Relaxed structures from a DFT study of these cases:
- bis(ethylcyclopentadienyl)ruthenium adsorbed on a full inhibitor layer of ethanol (bound by EtOH → C2H5O* + ½ H2; 5.7 per nm²) on bare Ru(0001)
- the reaction Ru(EtCp)2 → C14H17Ru* + H* (by C-H scission; Ru(EtCp)2 = bis(ethylcyclopentadienyl)ruthenium) at a full inhibitor layer of ethanol (bound by EtOH → C2H5O* + ½ H2; 5.7 per nm²) on bare Ru(0001)
- the reaction [C2H5O]* + Ru(EtCp)2 → EtCp* + [C2H5O]Ru(EtCp) (Ru(EtCp)2 = bis(ethylcyclopentadienyl)ruthenium) at a full inhibitor layer of ethanol (bound by EtOH → C2H5O* + ½ H2; 5.7 per nm²) on bare Ru(0001)
- bis(ethylcyclopentadienyl)ruthenium adsorbed on a full inhibitor layer of ethanol (bound by EtOH → C2H5O* + ½ H2; 5.7 per nm²), less one molecule per cell, on bare Ru(0001)
- the reaction Ru(EtCp)2 → C14H17Ru* + H* (by C-H scission; Ru(EtCp)2 = bis(ethylcyclopentadienyl)ruthenium) at a full inhibitor layer of ethanol (bound by EtOH → C2H5O* + ½ H2; 5.7 per nm²), less one molecule per cell, on bare Ru(0001)
- the reaction [C2H5O]* + Ru(EtCp)2 → EtCp* + [C2H5O]Ru(EtCp) (Ru(EtCp)2 = bis(ethylcyclopentadienyl)ruthenium) at a full inhibitor layer of ethanol (bound by EtOH → C2H5O* + ½ H2; 5.7 per nm²), less one molecule per cell, on bare Ru(0001)

They can include metastable forms and reference structures, such as a clean host or a free molecule. Learned potentials proposed many of the starting structures, and made any amorphous part.

A slab (C32H63O9Ru101), relaxed in r2SCAN+rVV10 with the first 50 atoms held:
205
Lattice="13.485 0 0 -6.7425 11.6784 0 0 0 30" pbc="T T F"
Ru 0 1.557 6
Ru 2.697 1.557 6
Ru 5.394 1.557 6
Ru 8.091 1.557 6
Ru 10.788 1.557 6
Ru -1.349 3.893 6
Ru 1.348 3.893 6
Ru 4.045 3.893 6
Ru 6.742 3.893 6
Ru 9.439 3.893 6
Ru -2.697 6.229 6
Ru 0 6.229 6
Ru 2.697 6.229 6
Ru 5.394 6.229 6
Ru 8.091 6.229 6
Ru -4.046 8.564 6
Ru -1.349 8.564 6
Ru 1.348 8.564 6
Ru 4.045 8.564 6
Ru 6.742 8.564 6
Ru -5.394 10.9 6
Ru -2.697 10.9 6
Ru 0 10.9 6
Ru 2.697 10.9 6
Ru 5.394 10.9 6
Ru 1.348 0.779 8.126
Ru 4.045 0.779 8.126
Ru 6.742 0.779 8.126
Ru 9.439 0.779 8.126
Ru 12.136 0.779 8.126
Ru 0 3.114 8.126
Ru 2.697 3.114 8.126
Ru 5.394 3.114 8.126
Ru 8.091 3.114 8.126
Ru 10.788 3.114 8.126
Ru -1.349 5.45 8.126
Ru 1.348 5.45 8.126
Ru 4.045 5.45 8.126
Ru 6.742 5.45 8.126
Ru 9.439 5.45 8.126
Ru -2.697 7.786 8.126
Ru 0 7.786 8.126
Ru 2.697 7.786 8.126
Ru 5.394 7.786 8.126
Ru 8.091 7.786 8.126
Ru -4.046 10.121 8.126
Ru -1.349 10.121 8.126
Ru 1.348 10.121 8.126
Ru 4.045 10.121 8.126
Ru 6.742 10.121 8.126
Ru 2.685 1.548 10.24
Ru 10.787 1.546 10.243
Ru 0.01 1.559 10.247
Ru 8.093 1.567 10.238
Ru -1.335 3.908 10.248
Ru 4.043 3.9 10.236
Ru -2.693 6.222 10.244
Ru -4.048 8.552 10.242
Ru 6.75 8.561 10.214
Ru -2.688 10.909 10.241
Ru -0.003 10.89 10.249
Ru 2.708 10.891 10.243
Ru 5.398 1.545 10.251
Ru 1.347 3.897 10.266
Ru 6.752 3.888 10.27
Ru 9.427 3.892 10.274
Ru -0.005 6.213 10.263
Ru 2.697 6.22 10.259
Ru 5.398 6.216 10.251
Ru 8.099 6.219 10.262
Ru -1.338 8.558 10.26
Ru 1.35 8.571 10.258
Ru 4.036 8.567 10.28
Ru -5.398 10.916 10.269
Ru 5.389 10.9 10.272
Ru 1.352 0.759 12.348
Ru 4.048 0.832 12.292
Ru 6.787 0.761 12.301
Ru 9.387 0.774 12.289
Ru 12.139 0.82 12.292
Ru -0.032 3.119 12.304
Ru 2.725 3.101 12.28
Ru 5.379 3.067 12.283
Ru 8.098 3.105 12.314
Ru 10.811 3.064 12.287
Ru 4.084 5.447 12.322
Ru -1.416 5.463 12.345
Ru 1.337 5.469 12.317
Ru -2.703 7.816 12.286
Ru 0.05 7.761 12.317
Ru 2.663 7.756 12.302
Ru 5.426 7.8 12.267
Ru 8.033 7.809 12.287
Ru -3.999 10.117 12.274
Ru -1.389 10.097 12.303
Ru 6.747 10.083 12.277
Ru 1.342 10.153 12.302
Ru 6.667 5.421 12.387
Ru 9.49 5.452 12.353
Ru 4.051 10.129 12.367
H 8.101 4.693 13.333
O 8.126 0.007 13.858
O -1.281 2.338 13.863
O 3.994 2.314 13.854
O 1.364 6.934 13.889
O 6.725 8.54 13.855
O -2.708 9.397 13.879
O -2.762 5.792 14.03
O 1.472 0.788 14.321
H 4.455 5.301 14.264
C 5.589 5.481 14.273
O 4.217 10.22 14.364
H 5.658 6.508 14.622
H -5.248 10.473 14.782
H 3.952 8.245 14.908
H 2.505 9.235 14.939
H 6.045 3.508 15.017
H 10.604 3.965 14.983
H -4.582 8.019 15.002
H 6.67 11.257 14.957
H -0.532 10.143 15.125
C -5.731 11.409 15.107
H 8.295 2.325 15.18
H 1.859 3.168 15.155
C 10.47 5.03 15.204
C 3.584 9.26 15.159
H -1.673 11.483 15.238
C 8.37 0.177 15.254
H 0.049 1.967 15.345
C 3.747 2.187 15.258
C -0.956 2.376 15.254
C 1.384 6.636 15.287
C 6.823 8.441 15.275
C -2.561 9.529 15.292
H 9.446 0.1 15.398
H 3.326 1.199 15.421
C 6.148 4.543 15.352
H 7.227 4.704 15.409
H 1.002 5.617 15.416
H 6.75 1.543 15.545
H 9.415 5.161 15.475
H 7.956 6.638 15.548
H -0.918 3.425 15.558
H 3.191 4.243 15.626
H 2.428 6.641 15.622
H -0.449 7.675 15.613
C -1.445 10.485 15.617
H 11.492 0.557 15.704
C 7.826 1.498 15.726
C 2.781 3.24 15.737
C 8.086 7.714 15.66
H 5.943 7.92 15.655
H -2.359 8.533 15.703
H 6.781 9.444 15.691
H -3.51 9.873 15.711
H 4.706 2.255 15.773
H 1.152 11.029 15.792
H 10.535 2.023 15.995
H -1.077 5.44 16.036
C 11.534 1.588 16.066
C 0.544 7.621 16.062
H 0.982 8.618 16.053
C -2.124 5.48 16.338
H -2.353 6.506 16.633
C 3.798 9.528 16.643
C -5.445 11.638 16.589
C 5.53 4.677 16.725
H 8.365 7.931 16.692
H -1.274 10.54 16.697
H 8.012 1.631 16.795
H 2.553 3.087 16.796
H 4.698 6.759 16.786
H -4.373 11.662 16.795
H 0.87 0.902 16.935
H 4.861 9.561 16.888
H 3.358 10.48 16.944
H 11.83 1.579 17.12
H 0.439 7.297 17.101
H -2.257 4.834 17.21
H 3.333 8.737 17.24
H -5.883 10.832 17.186
C 4.821 5.799 17.265
H 5.84 2.633 17.584
H 9.038 6.042 17.615
C 5.418 3.621 17.691
H 9.236 3.368 17.867
C 4.258 5.43 18.526
C 8.496 5.92 18.538
Ru 6.423 5.27 18.667
C 4.626 4.076 18.79
H 7.586 7.943 18.895
C 9.174 3.448 18.957
H 9.099 1.296 19.202
H 7.514 2.089 19.241
H 3.663 6.065 19.165
C 7.731 6.922 19.213
H 10.209 3.539 19.311
C 8.439 4.707 19.296
C 8.559 2.183 19.54
H 4.355 3.499 19.662
C 7.629 4.971 20.449
C 7.193 6.332 20.397
H 8.593 2.192 20.631
H 6.566 6.824 21.124
H 7.377 4.259 21.221

A slab (C18H45O9Ru100), relaxed in r2SCAN+rVV10 with the first 50 atoms held:
172
Lattice="13.485 0 0 -6.7425 11.6784 0 0 0 25" pbc="T T F"
Ru 0 1.557 6
Ru 2.697 1.557 6
Ru 5.394 1.557 6
Ru 8.091 1.557 6
Ru 10.788 1.557 6
Ru -1.349 3.893 6
Ru 1.348 3.893 6
Ru 4.045 3.893 6
Ru 6.742 3.893 6
Ru 9.439 3.893 6
Ru -2.697 6.229 6
Ru 0 6.229 6
Ru 2.697 6.229 6
Ru 5.394 6.229 6
Ru 8.091 6.229 6
Ru -4.046 8.564 6
Ru -1.349 8.564 6
Ru 1.348 8.564 6
Ru 4.045 8.564 6
Ru 6.742 8.564 6
Ru -5.394 10.9 6
Ru -2.697 10.9 6
Ru 0 10.9 6
Ru 2.697 10.9 6
Ru 5.394 10.9 6
Ru 1.348 0.779 8.126
Ru 4.045 0.779 8.126
Ru 6.742 0.779 8.126
Ru 9.439 0.779 8.126
Ru 12.136 0.779 8.126
Ru 0 3.114 8.126
Ru 2.697 3.114 8.126
Ru 5.394 3.114 8.126
Ru 8.091 3.114 8.126
Ru 10.788 3.114 8.126
Ru -1.349 5.45 8.126
Ru 1.348 5.45 8.126
Ru 4.045 5.45 8.126
Ru 6.742 5.45 8.126
Ru 9.439 5.45 8.126
Ru -2.697 7.786 8.126
Ru 0 7.786 8.126
Ru 2.697 7.786 8.126
Ru 5.394 7.786 8.126
Ru 8.091 7.786 8.126
Ru -4.046 10.121 8.126
Ru -1.349 10.121 8.126
Ru 1.348 10.121 8.126
Ru 4.045 10.121 8.126
Ru 6.742 10.121 8.126
Ru 2.685 1.55 10.248
Ru 10.786 1.544 10.244
Ru 8.092 1.571 10.242
Ru 4.05 3.899 10.241
Ru -2.694 6.219 10.245
Ru 2.699 6.217 10.246
Ru -4.05 8.548 10.242
Ru 6.744 8.561 10.218
Ru 2.71 10.887 10.246
Ru 0.013 1.558 10.252
Ru 5.399 1.557 10.252
Ru -1.334 3.906 10.251
Ru 1.347 3.892 10.269
Ru 6.747 3.886 10.254
Ru 9.429 3.89 10.269
Ru -0.008 6.214 10.262
Ru 5.386 6.224 10.253
Ru 8.094 6.224 10.256
Ru -1.338 8.559 10.26
Ru 1.349 8.572 10.258
Ru 4.045 8.566 10.288
Ru -5.4 10.914 10.277
Ru -2.687 10.913 10.25
Ru -0.007 10.891 10.252
Ru 5.392 10.894 10.28
Ru 4.057 0.831 12.3
Ru 6.787 0.761 12.299
Ru 9.388 0.772 12.29
Ru 12.14 0.819 12.298
Ru -0.03 3.115 12.309
Ru 2.741 3.113 12.289
Ru 5.377 3.12 12.323
Ru 8.076 3.146 12.303
Ru 10.803 3.068 12.281
Ru 6.745 5.404 12.284
Ru 9.468 5.445 12.326
Ru -1.422 5.46 12.349
Ru 1.341 5.467 12.309
Ru 4.088 5.466 12.294
Ru 2.682 7.742 12.303
Ru -2.704 7.811 12.288
Ru 0.057 7.758 12.317
Ru 5.416 7.757 12.312
Ru 8.043 7.786 12.288
Ru -3.995 10.11 12.274
Ru -1.385 10.092 12.316
Ru 6.746 10.078 12.293
Ru 1.33 10.155 12.304
Ru 1.36 0.751 12.367
Ru 4.045 10.129 12.369
O 8.102 0.056 13.864
O -1.271 2.345 13.864
O 4.04 2.424 13.871
O 1.354 6.929 13.879
O 6.718 8.414 13.864
O -2.733 9.36 13.873
O -2.837 5.709 14.037
O 1.528 0.733 14.347
O 4.148 10.242 14.36
H -5.328 10.411 14.805
H 3.737 8.295 14.901
H 6.634 11.276 14.939
H 10.59 3.86 14.959
H 3.316 4.738 14.981
H 7.284 6.044 15.024
H 2.374 9.4 14.996
H 8.406 2.444 15.057
C -5.765 11.374 15.117
C 10.333 4.903 15.169
C 3.461 9.334 15.17
H -1.179 10.985 15.209
H -2.81 11.669 15.221
C 8.207 0.311 15.263
H 6.742 1.886 15.26
H 0.083 2.001 15.336
C -0.936 2.383 15.254
C 3.903 2.691 15.266
H 5.054 4.515 15.261
H 9.248 4.931 15.318
C 1.234 6.76 15.291
H 8.621 7.172 15.268
H -0.764 7.459 15.294
C 6.674 8.089 15.256
C -2.74 9.529 15.288
H 9.249 0.141 15.54
H 0.97 5.713 15.487
H 5.642 7.84 15.511
C 7.772 1.721 15.585
H 2.918 2.318 15.565
H -0.928 3.432 15.564
C 4.058 4.167 15.552
C 7.596 6.94 15.572
H 0.427 8.729 15.618
H -3.771 9.42 15.643
C -2.178 10.884 15.641
H 11.508 0.549 15.656
H 2.211 6.954 15.746
H -2.148 8.727 15.733
H 4.668 2.113 15.797
C 0.168 7.686 15.816
H 6.955 8.986 15.817
H 0.842 11.257 15.792
H 10.571 2.005 16.03
C 11.57 1.564 16.059
H -1.366 5.412 16.268
C -2.448 5.408 16.408
H 3.906 4.367 16.617
H -2.766 6.426 16.645
H 7.581 6.719 16.643
C 3.76 9.581 16.642
C -5.501 11.601 16.599
H 7.845 1.911 16.659
H -2.113 11.015 16.725
H 4.836 9.561 16.825
H -4.431 11.628 16.805
H 0.81 0.865 16.937
H 0.014 7.552 16.89
H 3.386 10.553 16.966
H 11.888 1.51 17.104
H -5.947 10.797 17.192
H -2.683 4.765 17.261
H 3.288 8.811 17.26

A slab (C18H45O9Ru100), relaxed in r2SCAN+rVV10 with the first 50 atoms held:
172
Lattice="13.485 0 0 -6.7425 11.6784 0 0 0 25" pbc="T T F"
Ru 0 1.557 6
Ru 2.697 1.557 6
Ru 5.394 1.557 6
Ru 8.091 1.557 6
Ru 10.788 1.557 6
Ru -1.349 3.893 6
Ru 1.348 3.893 6
Ru 4.045 3.893 6
Ru 6.742 3.893 6
Ru 9.439 3.893 6
Ru -2.697 6.229 6
Ru 0 6.229 6
Ru 2.697 6.229 6
Ru 5.394 6.229 6
Ru 8.091 6.229 6
Ru -4.046 8.564 6
Ru -1.349 8.564 6
Ru 1.348 8.564 6
Ru 4.045 8.564 6
Ru 6.742 8.564 6
Ru -5.394 10.9 6
Ru -2.697 10.9 6
Ru 0 10.9 6
Ru 2.697 10.9 6
Ru 5.394 10.9 6
Ru 1.348 0.779 8.126
Ru 4.045 0.779 8.126
Ru 6.742 0.779 8.126
Ru 9.439 0.779 8.126
Ru 12.136 0.779 8.126
Ru 0 3.114 8.126
Ru 2.697 3.114 8.126
Ru 5.394 3.114 8.126
Ru 8.091 3.114 8.126
Ru 10.788 3.114 8.126
Ru -1.349 5.45 8.126
Ru 1.348 5.45 8.126
Ru 4.045 5.45 8.126
Ru 6.742 5.45 8.126
Ru 9.439 5.45 8.126
Ru -2.697 7.786 8.126
Ru 0 7.786 8.126
Ru 2.697 7.786 8.126
Ru 5.394 7.786 8.126
Ru 8.091 7.786 8.126
Ru -4.046 10.121 8.126
Ru -1.349 10.121 8.126
Ru 1.348 10.121 8.126
Ru 4.045 10.121 8.126
Ru 6.742 10.121 8.126
Ru 0 1.568 10.243
Ru 2.689 1.555 10.238
Ru -1.357 3.875 10.243
Ru 1.351 3.885 10.238
Ru 2.707 6.232 10.23
Ru 8.092 6.215 10.241
Ru 0.005 6.251 10.231
Ru 6.746 8.572 10.243
Ru -5.379 10.888 10.243
Ru 2.698 10.905 10.226
Ru 8.1 1.55 10.268
Ru 5.395 1.563 10.256
Ru 10.773 1.559 10.269
Ru 4.053 3.905 10.255
Ru 6.743 3.889 10.3
Ru 9.437 3.905 10.252
Ru -2.701 6.235 10.256
Ru 5.392 6.212 10.252
Ru -4.035 8.574 10.278
Ru -1.357 8.562 10.256
Ru 1.338 8.567 10.254
Ru 4.042 8.574 10.279
Ru -2.703 10.893 10.257
Ru -0.006 10.898 10.262
Ru 5.373 10.888 10.25
Ru 1.304 0.772 12.286
Ru 4.069 0.807 12.303
Ru 6.712 0.777 12.294
Ru 12.192 0.77 12.289
Ru 0.016 3.147 12.314
Ru 2.728 3.071 12.294
Ru 5.377 3.117 12.331
Ru 8.086 3.131 12.305
Ru 10.736 3.086 12.303
Ru -1.314 5.434 12.26
Ru 1.307 5.429 12.262
Ru 4.007 5.501 12.334
Ru 6.741 5.491 12.321
Ru 9.486 5.512 12.327
Ru 2.685 7.715 12.317
Ru -0.014 7.84 12.297
Ru 5.427 7.812 12.282
Ru 8.037 7.777 12.276
Ru -1.328 10.123 12.291
Ru 1.337 10.114 12.303
Ru 4.006 10.121 12.323
Ru 6.724 10.172 12.292
Ru 9.439 0.816 12.44
Ru -2.69 7.737 12.356
Ru -4.013 10.164 12.359
O 3.963 2.325 13.86
O 0.166 4.603 13.883
O 6.864 6.941 13.908
O 2.599 10.756 13.867
O 6.73 11.667 13.859
O 9.717 2.314 13.983
O 3.107 6.501 14.01
O -3.409 6.596 14.073
O -3.863 10.638 14.288
H -1.486 6.089 14.669
H -2.743 4.91 15.047
C -2.523 5.984 15.014
H 4.549 7.608 15
H -3.306 8.785 15.003
H 11.429 2.378 15.119
H 1.839 4.508 15.05
H 8.397 4.974 15.069
H 0.14 10.746 15.058
C 10.411 1.985 15.193
C 0.765 4.668 15.174
C 3.678 6.975 15.219
H 6.527 9.377 15.196
C 2.261 10.497 15.233
H 7.773 0.57 15.336
H 10.493 0.897 15.258
C 3.776 2.154 15.262
H 6.679 4.671 15.288
C 7.217 6.759 15.283
H 2.169 9.413 15.342
C -3.81 9.699 15.332
H 4.992 10.232 15.275
C 6.721 11.509 15.275
H 3.049 1.346 15.399
H 5.485 0.899 15.478
H 8.099 7.37 15.486
H 4.669 5.108 15.571
C 7.506 5.311 15.601
H 0.627 5.69 15.555
H -4.832 9.404 15.617
C 0.976 11.19 15.605
H -5.722 11.504 15.609
H 12.958 0.698 15.713
H 0.32 2.644 15.691
H 5.818 2.615 15.748
H 3.359 3.082 15.667
H 2.93 7.608 15.714
C 6.017 10.229 15.652
C 5.091 1.816 15.914
H 6.39 7.131 15.895
H 3.087 10.835 15.869
C 0.181 3.643 16.113
C 4.057 5.823 16.125
H -0.884 3.812 16.279
H -2.06 10.515 16.296
H 8.656 2.245 16.428
C 9.705 2.545 16.408
H 9.744 3.634 16.424
C -2.636 6.585 16.401
H -2.249 7.604 16.424
H 3.172 5.306 16.496
C -3.1 10.287 16.538
H 7.662 5.183 16.677
H -3.67 6.595 16.75
H 6 10.097 16.738
H 0.786 11.109 16.679
H -3.585 11.211 16.863
H 4.965 1.665 16.989
H 4.627 6.178 16.987
H 0.692 3.684 17.079
H -2.046 5.984 17.099
H 10.188 2.173 17.317
H -3.117 9.584 17.375

A slab (C23H49O8Ru100), relaxed in r2SCAN+rVV10 with the first 50 atoms held:
180
Lattice="13.485 0 0 -6.7425 11.6784 0 0 0 30" pbc="T T F"
Ru 0 1.557 6
Ru 2.697 1.557 6
Ru 5.394 1.557 6
Ru 8.091 1.557 6
Ru 10.788 1.557 6
Ru -1.349 3.893 6
Ru 1.348 3.893 6
Ru 4.045 3.893 6
Ru 6.742 3.893 6
Ru 9.439 3.893 6
Ru -2.697 6.229 6
Ru 0 6.229 6
Ru 2.697 6.229 6
Ru 5.394 6.229 6
Ru 8.091 6.229 6
Ru -4.046 8.564 6
Ru -1.349 8.564 6
Ru 1.348 8.564 6
Ru 4.045 8.564 6
Ru 6.742 8.564 6
Ru -5.394 10.9 6
Ru -2.697 10.9 6
Ru 0 10.9 6
Ru 2.697 10.9 6
Ru 5.394 10.9 6
Ru 1.348 0.779 8.126
Ru 4.045 0.779 8.126
Ru 6.742 0.779 8.126
Ru 9.439 0.779 8.126
Ru 12.136 0.779 8.126
Ru 0 3.114 8.126
Ru 2.697 3.114 8.126
Ru 5.394 3.114 8.126
Ru 8.091 3.114 8.126
Ru 10.788 3.114 8.126
Ru -1.349 5.45 8.126
Ru 1.348 5.45 8.126
Ru 4.045 5.45 8.126
Ru 6.742 5.45 8.126
Ru 9.439 5.45 8.126
Ru -2.697 7.786 8.126
Ru 0 7.786 8.126
Ru 2.697 7.786 8.126
Ru 5.394 7.786 8.126
Ru 8.091 7.786 8.126
Ru -4.046 10.121 8.126
Ru -1.349 10.121 8.126
Ru 1.348 10.121 8.126
Ru 4.045 10.121 8.126
Ru 6.742 10.121 8.126
Ru 2.687 1.558 10.235
Ru 5.405 1.554 10.245
Ru 8.098 1.561 10.238
Ru 10.801 1.559 10.244
Ru 9.44 3.908 10.248
Ru 5.387 6.219 10.241
Ru 8.095 6.217 10.242
Ru -4.052 8.567 10.248
Ru -5.39 10.912 10.246
Ru 0.004 10.909 10.23
Ru 5.381 10.887 10.247
Ru 0.016 1.573 10.253
Ru -1.337 3.896 10.266
Ru 1.339 3.891 10.278
Ru 4.044 3.9 10.264
Ru 6.745 3.88 10.297
Ru -2.704 6.239 10.265
Ru 0.002 6.228 10.269
Ru 2.695 6.237 10.261
Ru -1.35 8.555 10.254
Ru 1.347 8.562 10.26
Ru 4.037 8.563 10.266
Ru 6.741 8.567 10.252
Ru -2.701 10.902 10.251
Ru 2.703 10.901 10.256
Ru 1.338 0.742 12.34
Ru 12.133 0.74 12.272
Ru 4.024 0.831 12.275
Ru 6.745 0.779 12.322
Ru 9.494 0.833 12.302
Ru 2.736 3.095 12.309
Ru 5.371 3.098 12.314
Ru 8.111 3.124 12.306
Ru 10.759 3.08 12.268
Ru 1.365 5.443 12.288
Ru 4.024 5.444 12.306
Ru -1.355 5.469 12.302
Ru 6.729 5.48 12.299
Ru 9.47 5.457 12.346
Ru 8.041 7.747 12.28
Ru -0.006 7.765 12.309
Ru 2.692 7.765 12.345
Ru 5.419 7.78 12.303
Ru -2.76 7.855 12.318
Ru -4.029 10.087 12.309
Ru 1.368 10.126 12.287
Ru 4.066 10.116 12.286
Ru 6.712 10.113 12.279
Ru -1.317 10.165 12.308
Ru -0.008 3.139 12.382
O 3.931 2.231 13.905
O 9.747 2.285 13.942
O 6.806 6.902 13.895
O -3.381 9.104 14.036
H 12.527 0.519 14.199
H 6.582 10.533 14.218
O 9.644 5.553 14.345
H -1.779 5.902 14.278
O 2.544 7.522 14.339
O 1.124 0.499 14.359
O -0.133 3.15 14.359
H 3.685 5.787 14.427
H 0.113 7.527 14.429
C 1.197 10.205 14.434
C 1.091 11.637 14.419
C 6.462 0.347 14.451
C -0.157 9.684 14.494
C -1.065 10.784 14.473
C 6.686 11.611 14.638
H 8.644 0.61 14.675
H -2.278 4.274 14.792
H 4.525 7.312 14.818
H 2.049 9.653 14.81
H -2.082 10.708 14.82
H 6.123 1.285 14.872
H 1.677 4.024 14.859
C -2.582 5.324 14.867
C 3.557 6.802 14.937
H -1.501 8.102 14.943
H 8.213 8.935 14.871
C -0.436 8.312 15.008
H 7.203 4.506 15.103
H 0.258 5.043 15.099
C -4.216 8.788 15.139
C 0.618 3.999 15.179
H 5.507 4.979 15.222
H 2.493 1.796 15.299
C 3.577 1.891 15.257
C 10.259 2.035 15.258
H 11.269 2.454 15.328
C 6.912 6.612 15.295
H 10.365 0.949 15.397
H -4.078 7.728 15.359
H 3.996 0.904 15.475
C 6.507 5.193 15.592
H 7.949 6.744 15.591
H 6.294 7.337 15.839
H 3.7 3.895 16.021
H 9.14 3.672 16.064
H -4.016 10.696 16.123
C 6.366 11.483 16.121
C 4.095 2.904 16.243
H 5.185 2.952 16.233
H 8.36 2.105 16.289
C 9.323 2.622 16.291
C -2.474 5.783 16.316
C -3.866 9.637 16.345
H 5.42 10.954 16.257
C 3.271 6.557 16.408
H -2.553 6.865 16.416
H 2.325 6.029 16.533
C 0.065 8.174 16.451
H 1.12 8.429 16.514
H -0.453 0.799 16.562
C 0.53 3.533 16.623
H -2.828 9.483 16.649
H 7.161 10.929 16.622
H 1.001 2.556 16.736
H 6.534 5.012 16.672
H -1.523 5.465 16.746
H -0.061 7.153 16.812
H -0.516 3.445 16.931
H 10.205 5.328 16.896
H 4.068 5.976 16.874
H 3.2 7.516 16.926
H -0.498 8.845 17.105
H -4.508 9.366 17.187
H 9.757 2.54 17.291
H 3.772 2.627 17.251
H 1.028 4.238 17.295

A molecule (C9H14ORu), relaxed in r2SCAN+rVV10:
25
C9H14ORu
C 1.603 -2.417 -1.283
C 2.532 -1.325 -1.768
O 1.943 -0.055 -1.634
H 0.674 -2.403 -1.857
H 1.356 -2.259 -0.231
H 2.068 -3.399 -1.39
H 3.469 -1.334 -1.198
H 2.788 -1.478 -2.824
Ru 0.49 0.932 -1.049
C -1.4 0.238 -0.51
C -0.723 0.763 0.649
C -0.405 0.023 1.904
C -1.535 0.137 2.931
C -0.494 2.161 0.404
C -1.009 2.491 -0.879
C -1.559 1.307 -1.455
H -1.727 -0.783 -0.639
H -0.223 -1.028 1.665
H 0.524 0.415 2.327
H -2.466 -0.266 2.529
H -1.713 1.179 3.198
H -1.292 -0.412 3.842
H 0.028 2.832 1.069
H -0.933 3.452 -1.364
H -2 1.229 -2.437
